Relaxed structures: Fm-3m Au(110) on Ama2 Sr2SnS4(010)

6 cells of Au(110) on 1 of Sr2SnS4(010), with [1-1-1] along [001]; the film is strained by +2.1% and −0.8% in the plane and −0.8% along its normal. The learned potential PET-MAD placed the film on the substrate, for up to three pairs of terminations. DFT then relaxed up to 6 Å on each side of the interface, with the rest of the substrate held and the rest of the film rigid, and the same atoms of each slab alone.

The interface (Au48S32Sn8Sr16), relaxed in r2SCAN+rVV10:
104
Lattice="7.2748 0 0 0 9.9942 0 0 0 44.8" pbc="T T F"
Sr 0.208 0.11 6.736
S 1.167 7.399 6.782
S 5.874 2.491 6.852
Sr 3.696 7.238 8.262
Sn 4.101 2.502 8.428
S 2.452 0.713 8.451
S 2.704 4.449 8.488
S 5.862 9.205 8.895
Sn 0.107 7.332 8.954
S 5.97 5.468 9.196
Sr 0.353 2.994 9.373
S 5.095 2.353 10.637
S 1.844 7.452 10.636
Sr 3.577 9.965 11.297
Sr 3.781 4.912 11.38
S 1.905 2.499 11.949
S 4.982 7.496 12.036
Sr 0.284 7.496 13.281
Sn 0.196 2.499 13.621
S 6.074 0.548 13.651
S 6.074 4.449 13.651
S 2.436 5.546 14.144
S 2.436 9.446 14.144
Sn 3.834 7.496 14.174
Sr 3.922 2.499 14.514
S 1.344 2.499 15.758
S 5.542 7.496 15.846
Sr 7.27 0 16.479
Sr 7.27 4.997 16.479
S 5.542 2.499 17.112
S 1.344 7.496 17.2
Sr 3.922 7.496 18.444
S 2.436 0.548 18.814
Sn 3.834 2.499 18.784
S 2.436 4.449 18.814
S 6.074 5.546 19.307
Sn 0.196 7.496 19.337
S 6.074 9.446 19.307
Sr 0.284 2.499 19.677
S 4.982 2.499 20.922
S 1.905 7.496 21.009
Sr 3.731 9.975 21.644
Sr 3.516 4.882 21.752
S 1.789 2.431 22.261
S 5.019 7.321 22.397
Sr 0.34 7.944 23.559
S 5.963 0.369 23.781
Sn 0.03 2.299 23.836
S 5.651 4.038 24.098
S 2.294 5.723 24.539
Sn 3.915 7.496 24.53
S 2.61 9.494 24.571
Sr 4.131 1.862 25.59
S 1.208 2.326 26.029
S 5.759 7.568 26.134
Sr 0.005 4.989 26.244
Au 7.008 2.14 27.943
Au 4.982 9.033 27.948
Au 2.382 0.491 28.1
Au 2.609 5.6 28.147
Au 4.812 3.934 28.173
Au 0.336 7.324 28.277
Au 4.78 1.397 29.352
Au 2.374 3.065 29.404
Au 0.074 4.749 29.475
Au 5.05 6.444 29.458
Au 2.685 8.095 29.453
Au 0.044 9.787 29.504
Au 2.459 0.624 30.939
Au 0.004 2.286 30.871
Au 4.954 8.944 30.909
Au 4.895 3.912 30.993
Au 2.515 5.604 30.972
Au 0.095 7.281 31.032
Au 4.893 1.434 32.342
Au 2.461 3.099 32.339
Au 0.07 4.754 32.378
Au 4.918 6.444 32.359
Au 2.514 8.126 32.358
Au 0.052 9.809 32.384
Au 2.482 0.615 33.836
Au 0.057 2.281 33.836
Au 4.907 3.946 33.836
Au 2.482 5.612 33.836
Au 0.057 7.278 33.836
Au 4.907 8.944 33.836
Au 4.91 1.449 35.234
Au 2.485 3.114 35.234
Au 0.06 4.78 35.234
Au 4.91 6.446 35.234
Au 2.485 8.111 35.234
Au 0.06 9.777 35.234
Au 2.484 0.62 36.813
Au 0.059 2.286 36.813
Au 4.909 3.952 36.813
Au 2.484 5.617 36.813
Au 0.059 7.283 36.813
Au 4.909 8.949 36.813
Au 4.909 1.454 38.052
Au 2.484 3.12 38.052
Au 0.059 4.785 38.052
Au 4.909 6.451 38.052
Au 2.484 8.117 38.052
Au 0.059 9.783 38.052

The strained slab of Fm-3m Au(110) alone (Au48), relaxed in r2SCAN+rVV10:
48
Lattice="7.2748 0 0 0 9.9942 0 0 0 23.04" pbc="T T F"
Au 2.48 0.606 6.563
Au 0.058 2.277 6.564
Au 4.903 3.942 6.563
Au 2.475 5.601 6.563
Au 0.048 7.271 6.563
Au 4.901 8.935 6.562
Au 4.906 1.442 7.807
Au 2.481 3.105 7.814
Au 0.051 4.774 7.813
Au 4.898 6.439 7.814
Au 2.474 8.102 7.81
Au 0.052 9.771 7.808
Au 2.477 0.608 9.384
Au 0.053 2.274 9.384
Au 4.903 3.94 9.384
Au 2.476 5.606 9.384
Au 0.051 7.272 9.384
Au 4.902 8.939 9.383
Au 4.902 1.442 10.761
Au 2.478 3.108 10.762
Au 0.051 4.774 10.762
Au 4.901 6.44 10.762
Au 2.476 8.105 10.762
Au 0.052 9.77 10.762
Au 2.476 0.611 12.258
Au 0.051 2.276 12.258
Au 4.901 3.942 12.258
Au 2.476 5.608 12.258
Au 0.051 7.273 12.258
Au 4.901 8.939 12.258
Au 4.904 1.444 13.656
Au 2.479 3.11 13.656
Au 0.054 4.776 13.656
Au 4.904 6.441 13.656
Au 2.479 8.107 13.656
Au 0.054 9.773 13.656
Au 2.477 0.616 15.236
Au 0.053 2.281 15.236
Au 4.902 3.947 15.236
Au 2.477 5.613 15.236
Au 0.053 7.279 15.236
Au 4.902 8.944 15.236
Au 4.903 1.45 16.474
Au 2.478 3.115 16.474
Au 0.053 4.781 16.474
Au 4.903 6.447 16.474
Au 2.478 8.112 16.474
Au 0.053 9.778 16.474
